Relaxed crystal structures

Ra3Zr2O7 (I4/mmm), relaxed in r2SCAN:
{"group": "I4/mmm", "cell": {"a": 4.245, "c": 22.42}, "sites": [["Ra", "2a", 0, 0, 0], ["Ra", "4e", 0, 0, 0.1854], ["Zr", "4e", 0, 0, 0.4042], ["O", "2b", 0, 0, 0.5], ["O", "4e", 0, 0, 0.3111], ["O", "8g", 0, 0.5, 0.0953]]}

Mg3Zr2O7 (I4/mmm), relaxed in r2SCAN:
{"group": "I4/mmm", "cell": {"a": 4.106, "c": 18.768}, "sites": [["Mg", "2a", 0, 0, 0], ["Mg", "4e", 0, 0, 0.1838], ["Zr", "4e", 0, 0, 0.388], ["O", "2b", 0, 0, 0.5], ["O", "4e", 0, 0, 0.2832], ["O", "8g", 0, 0.5, 0.109]]}
